Relaxed point defects in GeSSc2 (I41/amd)

Each is one defect in a periodic cell, named by the atoms that it adds and removes. Nearby atoms may have rearranged, and its site needn't be the most stable one. Unless it was free, the lattice is the bulk crystal's, which may come from another functional.

One S vacancy (Ge12S11Sc24, net moment 1 μB), relaxed in r2SCAN+rVV10:
47
Lattice="2.6799 -8.0397 -5.3538 2.6799 8.0397 -5.3538 8.0397 -2.6799 5.3538" pbc="T T T"
Ge 5.358 -1.325 -9.337
S 5.365 -4.041 -6.691
Sc 5.36 -1.473 -6.655
Sc 10.719 -1.352 -6.685
Ge 8.026 -1.324 -6.694
Sc 2.68 -6.7 -4.076
Ge 2.692 1.34 -4.053
S 5.358 -6.7 -4.02
Sc 8.063 -6.699 -4.005
Ge 2.68 -4.034 -3.983
Sc 5.358 -4.044 -4.013
Ge 8.04 -4.02 -4.011
Sc 10.721 -4.013 -4.026
Sc 2.684 -1.332 -4.013
S 5.355 -1.337 -4.016
Sc 8.015 -1.337 -4.016
S 10.723 -1.339 -4.017
Sc 5.359 1.341 -3.961
Ge 8.026 1.341 -4.048
Sc 2.691 4.013 -4.011
S 5.359 4.017 -4.015
Sc 8.035 4.018 -4.004
Sc 5.492 -6.701 -1.373
Sc 10.585 -1.34 -1.384
S 8.066 -6.7 -1.335
Sc 10.728 -6.702 -1.347
Ge 5.344 -4.037 -1.335
Sc 8.041 -4.021 -1.321
Ge 10.736 -4.007 -1.337
Sc 2.68 -3.886 -1.299
S 2.675 -1.319 -1.338
Sc 5.35 -1.34 -1.347
S 8.014 -1.341 -1.345
Sc 2.682 1.34 -1.342
Ge 5.362 1.34 -1.328
Ge 10.731 1.328 -1.338
Sc 8.041 1.354 -1.33
Sc 5.371 4.02 -1.342
S 8.04 4.021 -1.338
Sc 8.049 -6.706 1.334
S 8.039 -4.02 1.341
Sc 2.673 -1.318 1.337
Ge 5.358 -1.34 1.337
Sc 8.032 -1.341 1.32
S 8.045 1.34 1.337
Sc 8.026 -4.018 4.004
Ge 8.044 -1.34 3.998
